Relaxed structures: P3121 IrGe4(10-11) on Pm-3m LaZn(110)

2 cells of IrGe4(10-11) on 6 of LaZn(110), with [1-210] along [1-11]; the film is strained by +4.3% and −3.2% in the plane and −0.3% along its normal. The learned potential PET-MAD placed the film on the substrate, for up to three pairs of terminations. DFT then relaxed up to 6 Å on each side of the interface, with the rest of the substrate held and the rest of the film rigid, and the same atoms of each slab alone.

The interface (72 Ge, 18 Ir, 30 La and 30 Zn atoms), relaxed in r2SCAN+rVV10:
150
Lattice="3.7364 5.2841 0 -14.9456 10.5681 0 0 0 38.4" pbc="T T F"
La -3.737 5.269 6.889
La -0.001 5.269 6.889
La -11.21 10.553 6.889
La -7.474 10.553 6.889
La -3.737 10.553 6.889
La -11.21 15.838 6.889
Zn -1.864 2.626 7.021
Zn -9.337 7.91 7.021
Zn -5.6 7.91 7.021
Zn -1.864 7.91 7.021
Zn -13.073 13.194 7.021
Zn -9.337 13.194 7.021
Zn -5.599 5.289 9.398
Zn -1.863 5.289 9.398
Zn 1.873 5.289 9.398
Zn -13.072 10.573 9.398
Zn -9.336 10.573 9.398
Zn -5.599 10.573 9.398
La -3.735 2.642 9.571
La 0.002 2.642 9.571
La -11.207 7.926 9.571
La -7.471 7.926 9.571
La -3.735 7.926 9.571
La -11.207 13.21 9.571
La 0 0 12.124
Zn -1.868 2.642 12.124
Zn 1.868 2.642 12.124
La -7.473 5.284 12.124
La -3.736 5.284 12.124
La 0 5.284 12.124
Zn -9.341 7.926 12.124
Zn -5.605 7.926 12.124
Zn -1.868 7.926 12.124
La -11.209 10.568 12.124
La -7.473 10.568 12.124
Zn -9.341 13.21 12.124
Zn -12.934 10.631 14.476
La 0.163 2.582 14.718
La -3.659 7.912 14.696
La -7.502 8.405 14.703
Zn -5.291 10.767 14.727
Zn 1.555 5.395 14.77
Zn -1.466 5.469 14.816
La -11.265 13.507 14.765
La -3.55 2.853 14.861
Zn -6.052 5.541 14.933
Zn -9.706 10.686 14.866
La -7.355 13.052 15.214
La -3.776 5.428 17.179
Zn -6.238 7.272 17.195
Zn -1.618 7.835 17.225
La -12.076 10.362 17.298
Zn -8.733 7.396 17.548
La -4.186 9.689 17.486
Zn -10.072 13.198 17.457
La -0.769 0.666 17.597
Zn -12.781 13.258 17.554
La -0.224 4.478 17.785
La -8.248 10.686 18.169
Zn -2.88 2.791 18.532
Ge -10.514 8.432 18.88
Ge -5.451 4.062 19.437
Ge -1.459 6.593 19.379
Ge -4.824 7.216 19.485
Ge -10.916 11.949 19.495
Ge -10.366 15.014 19.533
Ge -7.246 6.571 19.727
Ge 2.093 3.978 19.767
Ir -3.377 5.199 20.343
Ir 0.857 6.064 20.292
Ir -8.436 8.637 20.339
Ir -13.318 12.1 20.25
Ir -8.891 13.184 20.303
Ge -0.789 2.199 20.437
Ir -3.99 9.432 20.492
Ge -6.363 10.02 20.763
Ge -1.057 4.583 21.232
Ge -3.669 2.881 21.346
Ge -11.922 10.14 21.295
Ge -9.357 10.73 21.269
Ge -6.623 12.523 21.252
Ge -2.684 7.505 21.463
Ge -14.283 11.061 22.408
Ge 1.722 5.267 22.487
Ge -7.034 5.417 22.542
Ge -4.517 5.583 22.544
Ge -7.64 7.858 22.545
Ge -4.999 8.323 22.546
Ge -12.62 13.346 22.463
Ge -10.058 13.395 22.506
Ge -0.865 2.313 23.613
Ge -6.493 10.243 23.592
Ge -1.178 5.04 23.77
Ge -10.521 7.705 23.795
Ge -0.402 8.15 23.837
Ge -9.753 10.789 23.796
Ge -12.252 10.195 24.029
Ge -2.856 7.542 24.15
Ir -4.201 9.62 24.642
Ir -13.542 12.262 24.642
Ir 0.929 6.197 24.724
Ir -8.412 8.839 24.724
Ir -3.484 5.155 24.798
Ir -9.088 13.081 24.798
Ge -5.883 5.715 25.294
Ge -11.487 13.641 25.294
Ge 0.536 3.827 25.645
Ge -8.805 6.469 25.645
Ge 3.206 5.598 25.671
Ge -6.135 8.241 25.671
Ge -2.106 3.218 25.803
Ge -7.71 11.144 25.803
Ge -4.425 3.997 26.945
Ge -0.225 6.618 26.913
Ge -3.471 8.791 26.914
Ge -9.566 9.259 26.913
Ge -12.812 11.433 26.914
Ge -10.029 11.923 26.945
Ge -2.777 6.363 26.955
Ge -12.118 9.005 26.955
Ge -6.021 5.937 28.04
Ge -11.626 13.864 28.04
Ge -0.636 0.678 28.199
Ge 0.145 3.835 28.229
Ge -6.24 8.604 28.199
Ge -5.459 11.761 28.229
Ge -2.287 3.277 28.816
Ge -7.892 11.203 28.816
Ir -3.747 5.274 29.087
Ir 0.806 6.127 29.098
Ir -8.535 8.769 29.098
Ir -4.132 9.8 29.082
Ir -13.473 12.442 29.082
Ir -9.351 13.201 29.087
Ge -1.594 6.532 29.682
Ge -10.935 9.174 29.682
Ge -1.887 9.043 29.851
Ge -11.228 11.685 29.851
Ge -4.843 7.332 30.14
Ge -10.448 15.258 30.14
Ge 1.839 4.035 30.458
Ge -7.502 6.677 30.458
Ge -1.888 2.102 31.141
Ge -7.492 10.028 31.141
Ge -2.671 4.625 31.468
Ge -8.275 12.551 31.468
Ge 0.648 1.629 31.564
Ge 0.064 5.553 31.59
Ge -9.277 8.195 31.59
Ge -4.956 9.555 31.564

The strained slab of P3121 IrGe4(10-11) alone (72 Ge and 18 Ir atoms), relaxed in r2SCAN+rVV10:
90
Lattice="3.7364 5.2841 0 -14.9456 10.5681 0 0 0 25.6" pbc="T T F"
Ge -1.335 6.506 6.671
Ge -10.676 9.148 6.671
Ge -5.376 3.99 6.855
Ge -10.981 11.916 6.855
Ge -4.807 7.209 6.978
Ge -10.412 15.135 6.978
Ge 1.962 3.918 7.17
Ge -7.379 6.56 7.17
Ir -3.392 5.332 7.736
Ir 0.883 5.994 7.744
Ir -8.458 8.636 7.744
Ir -8.997 13.258 7.736
Ge -0.812 2.083 7.778
Ir -4.003 9.457 7.766
Ge -6.416 10.009 7.778
Ir -13.344 12.099 7.766
Ge -1.084 4.564 8.528
Ge -6.689 12.49 8.528
Ge -3.64 2.906 8.602
Ge -9.244 10.832 8.602
Ge -2.599 7.575 8.757
Ge -11.94 10.217 8.757
Ge 1.711 5.269 9.909
Ge -7.048 5.434 9.857
Ge -4.533 5.583 9.899
Ge -7.63 7.911 9.909
Ge -5.018 8.417 9.858
Ge -14.359 11.059 9.858
Ge -12.653 13.36 9.857
Ge -10.138 13.509 9.899
Ge -0.902 2.376 10.929
Ge -6.506 10.302 10.929
Ge -1.204 5.098 11.079
Ge -10.544 7.74 11.079
Ge -0.391 8.188 11.118
Ge -9.732 10.83 11.118
Ge -2.869 7.584 11.417
Ge -12.21 10.226 11.417
Ir -4.218 9.662 11.992
Ir -13.559 12.304 11.992
Ir -3.5 5.196 12.148
Ir 0.912 6.238 12.074
Ir -8.429 8.88 12.074
Ir -9.105 13.122 12.148
Ge -5.899 5.756 12.644
Ge -11.504 13.682 12.644
Ge 0.52 3.869 12.995
Ge 3.19 5.64 13.021
Ge -8.821 6.511 12.995
Ge -6.151 8.282 13.021
Ge -2.122 3.26 13.153
Ge -7.727 11.186 13.153
Ge -4.441 4.039 14.295
Ge -2.794 6.404 14.305
Ge -0.241 6.659 14.263
Ge -3.488 8.833 14.264
Ge -12.135 9.046 14.305
Ge -9.582 9.301 14.263
Ge -12.829 11.475 14.264
Ge -10.046 11.965 14.295
Ge -6.038 5.979 15.39
Ge -11.643 13.905 15.39
Ge -0.652 0.72 15.55
Ge -6.257 8.646 15.55
Ge 0.128 3.877 15.579
Ge -9.213 6.519 15.579
Ge -2.304 3.319 16.166
Ge -7.908 11.245 16.166
Ir -3.764 5.316 16.437
Ir 0.79 6.169 16.448
Ir -8.551 8.811 16.448
Ir -4.149 9.841 16.432
Ir -13.49 12.483 16.432
Ir -9.368 13.242 16.437
Ge -1.611 6.574 17.032
Ge -10.952 9.216 17.032
Ge -1.904 9.085 17.201
Ge -11.245 11.727 17.201
Ge -4.86 7.373 17.49
Ge -10.465 15.299 17.49
Ge 1.822 4.077 17.808
Ge -7.519 6.719 17.808
Ge -1.904 2.144 18.492
Ge -7.509 10.07 18.492
Ge -2.688 4.666 18.818
Ge -8.292 12.592 18.818
Ge 0.632 1.67 18.914
Ge 0.047 5.595 18.94
Ge -9.294 8.237 18.94
Ge -4.973 9.597 18.914

The interface (72 Ge, 18 Ir, 30 La and 30 Zn atoms), relaxed in r2SCAN+rVV10:
150
Lattice="3.7364 5.2841 0 -14.9456 10.5681 0 0 0 38.4" pbc="T T F"
La -3.737 5.269 6.936
La -0.001 5.269 6.936
La -11.21 10.553 6.936
La -7.474 10.553 6.936
La -3.737 10.553 6.936
La -11.21 15.838 6.936
Zn -1.864 2.626 7.068
Zn -9.337 7.91 7.068
Zn -5.6 7.91 7.068
Zn -1.864 7.91 7.068
Zn -13.073 13.194 7.068
Zn -9.337 13.194 7.068
Zn -5.599 5.289 9.445
Zn -1.863 5.289 9.445
Zn 1.873 5.289 9.445
Zn -13.072 10.573 9.445
Zn -9.336 10.573 9.445
Zn -5.599 10.573 9.445
La -3.735 2.642 9.619
La 0.002 2.642 9.619
La -11.207 7.926 9.619
La -7.471 7.926 9.619
La -3.735 7.926 9.619
La -11.207 13.21 9.619
La 0 0 12.171
Zn -1.868 2.642 12.171
Zn 1.868 2.642 12.171
La -7.473 5.284 12.171
La -3.736 5.284 12.171
La 0 5.284 12.171
Zn -9.341 7.926 12.171
Zn -5.605 7.926 12.171
Zn -1.868 7.926 12.171
La -11.209 10.568 12.171
La -7.473 10.568 12.171
Zn -9.341 13.21 12.171
La -0.08 7.462 14.608
Zn -2.025 4.772 14.683
La -3.713 8.119 14.69
La -7.497 7.54 14.809
Zn -9.182 10.308 14.768
Zn -13.332 10.722 14.798
La -7.617 13.08 14.812
La -11.318 13.486 14.827
La 0.433 3.002 15.066
Zn -5.953 10.406 15.214
Zn -5.199 5.134 15.253
Zn 2.396 5.687 15.292
Zn -2.007 2.792 16.809
Zn -9.491 7.015 17.14
La -11.348 10.62 17.122
Zn -5.587 7.475 17.162
Zn -0.984 8.382 17.231
La -2.959 5.74 17.352
Zn -9.817 13.395 17.428
La -7.888 9.686 17.762
Zn -12.429 13.523 17.808
La -3.586 10.171 17.964
La 0.233 0.661 18.259
La 0.579 5.464 18.255
Ge -1.43 3.498 19.266
Ge -4.715 6.777 19.517
Ge -1.672 7.319 19.504
Ge -6.515 11.744 19.486
Ge -9.204 11.896 19.496
Ge -3.929 4.201 19.642
Ge -10.479 9.433 19.695
Ge -9.29 14.437 19.673
Ge -12.306 11.78 20.253
Ge 2.157 3.834 20.462
Ge -7.238 6.452 20.726
Ge -3.247 8.997 20.729
Ge -6.53 9.557 20.786
Ge -1.16 1.55 20.932
Ge 0.198 6.311 21.294
Ge -8.84 8.988 21.448
Ir -14.41 10.31 21.543
Ir -0.261 3.909 21.652
Ir -0.988 8.443 21.747
Ir -10.251 11.14 21.674
Ir -5.178 7.669 21.773
Ir -5.824 11.861 21.874
Ge -2.619 4.536 22.263
Ge -8.2 12.535 22.303
Ge 1.198 2.039 22.591
Ge -12.193 9.796 22.635
Ge -11.183 13.265 22.585
Ge -5.583 5.315 22.684
Ge -2.919 7.033 22.706
Ge -4.496 9.969 22.876
Ge 3.12 5.328 23.849
Ge -1.104 2.806 23.878
Ge 0.555 5.128 23.857
Ge -0.099 7.632 23.945
Ge -9.488 10.317 23.938
Ge -8.831 7.839 23.963
Ge -6.318 8.03 23.966
Ge -6.813 10.745 23.955
Ge -2.701 4.739 25.035
Ge -8.306 12.665 25.035
Ge -5.939 5.31 25.178
Ge -2.997 7.498 25.197
Ge -12.338 10.14 25.197
Ge -11.544 13.236 25.178
Ge 0.927 2.071 25.54
Ge -4.678 9.997 25.54
Ir -0.412 4.136 26.045
Ir -6.017 12.062 26.045
Ir -4.623 3.355 26.127
Ir -10.228 11.281 26.127
Ir -5.299 7.597 26.201
Ir -10.904 15.523 26.201
Ge 1.64 5.507 26.751
Ge -7.701 8.149 26.751
Ge -2.356 2.764 27.079
Ge -1.296 6.266 27.08
Ge -10.637 8.908 27.08
Ge -7.961 10.69 27.079
Ge -3.94 5.66 27.258
Ge -9.545 13.586 27.258
Ge 0.35 3.304 28.294
Ge -6.229 6.393 28.319
Ge -4.566 8.807 28.311
Ge -2.046 9.081 28.289
Ge -5.254 11.23 28.294
Ge -13.907 11.449 28.311
Ge -11.387 11.723 28.289
Ge -11.833 14.319 28.319
Ge 1.525 5.78 29.405
Ge -7.816 8.422 29.405
Ge -2.493 3.253 29.589
Ge -8.098 11.179 29.589
Ge -1.804 6.205 29.669
Ge -11.145 8.847 29.669
Ir -5.546 7.717 30.345
Ir -11.15 15.643 30.345
Ir -0.282 4.292 30.426
Ge -4.223 5.62 30.356
Ir -9.623 6.934 30.426
Ir -1.081 8.511 30.435
Ir -10.422 11.153 30.435
Ge -9.828 13.546 30.356
Ge -3.412 8.872 30.996
Ge -12.753 11.514 30.996
Ge 1.974 3.544 31.147
Ge -7.367 6.186 31.147
Ge -0.88 1.952 31.28
Ge -6.484 9.878 31.28
Ge 0.136 6.634 31.541
Ge -9.205 9.276 31.541

The strained slab of P3121 IrGe4(10-11) alone (72 Ge and 18 Ir atoms), relaxed in r2SCAN+rVV10:
90
Lattice="3.7364 5.2841 0 -14.9456 10.5681 0 0 0 25.6" pbc="T T F"
Ge -5.157 6.894 6.616
Ge -1.184 7.71 6.611
Ge -10.525 10.353 6.611
Ge -10.762 14.82 6.616
Ge -1.259 4.699 6.853
Ge -6.864 12.625 6.853
Ge -3.87 4.705 7.139
Ge -9.475 12.631 7.139
Ge -3.212 8.79 7.822
Ge -12.553 11.432 7.822
Ge 2.116 3.589 8.122
Ge -7.225 6.231 8.122
Ge -1.039 1.677 8.392
Ge -6.643 9.603 8.392
Ge 0.228 6.41 8.509
Ge -9.113 9.052 8.509
Ir -0.237 3.968 9.127
Ir -5.188 7.73 9.134
Ir -14.528 10.372 9.134
Ir -5.842 11.894 9.127
Ir -0.958 8.514 9.151
Ir -10.299 11.156 9.151
Ge -2.613 4.65 9.467
Ge -8.217 12.576 9.467
Ge -5.573 5.355 10.067
Ge -2.902 7.12 10.055
Ge -12.243 9.761 10.055
Ge -11.177 13.281 10.067
Ge 1.157 2.044 10.175
Ge -4.447 9.97 10.175
Ge -1.204 2.862 11.283
Ge 0.44 5.218 11.294
Ge 2.966 5.389 11.327
Ge -0.173 7.687 11.332
Ge -8.901 7.859 11.294
Ge -6.375 8.031 11.327
Ge -9.514 10.329 11.332
Ge -6.809 10.788 11.283
Ge -2.74 4.753 12.434
Ge -8.345 12.68 12.434
Ge -5.978 5.325 12.578
Ge -3.036 7.513 12.597
Ge -12.377 10.155 12.597
Ge -11.583 13.251 12.578
Ge 0.887 2.085 12.939
Ge -4.717 10.011 12.939
Ir -0.451 4.151 13.445
Ir -6.056 12.077 13.445
Ir -4.662 3.369 13.526
Ir -10.267 11.296 13.526
Ir -5.338 7.611 13.6
Ir -10.943 15.537 13.6
Ge 1.601 5.522 14.151
Ge -7.74 8.164 14.151
Ge -2.395 2.779 14.479
Ge -1.336 6.281 14.48
Ge -10.677 8.923 14.48
Ge -8 10.705 14.479
Ge -3.979 5.675 14.658
Ge -9.584 13.601 14.658
Ge 0.311 3.318 15.694
Ge -6.268 6.408 15.718
Ge -4.605 8.822 15.711
Ge -2.085 9.095 15.689
Ge -5.293 11.244 15.694
Ge -13.946 11.464 15.711
Ge -11.426 11.737 15.689
Ge -11.872 14.334 15.718
Ge 1.486 5.794 16.805
Ge -7.855 8.436 16.805
Ge -2.533 3.268 16.989
Ge -8.137 11.194 16.989
Ge -1.844 6.22 17.068
Ge -11.185 8.862 17.068
Ir -5.585 7.732 17.745
Ir -11.189 15.658 17.745
Ir -0.321 4.307 17.826
Ge -4.262 5.634 17.756
Ir -9.662 6.949 17.826
Ir -1.12 8.526 17.835
Ir -10.461 11.168 17.835
Ge -9.867 13.56 17.756
Ge -3.451 8.886 18.396
Ge -12.792 11.528 18.396
Ge 1.935 3.558 18.547
Ge -7.406 6.2 18.547
Ge -0.919 1.966 18.68
Ge -6.524 9.893 18.68
Ge 0.097 6.649 18.941
Ge -9.244 9.291 18.941
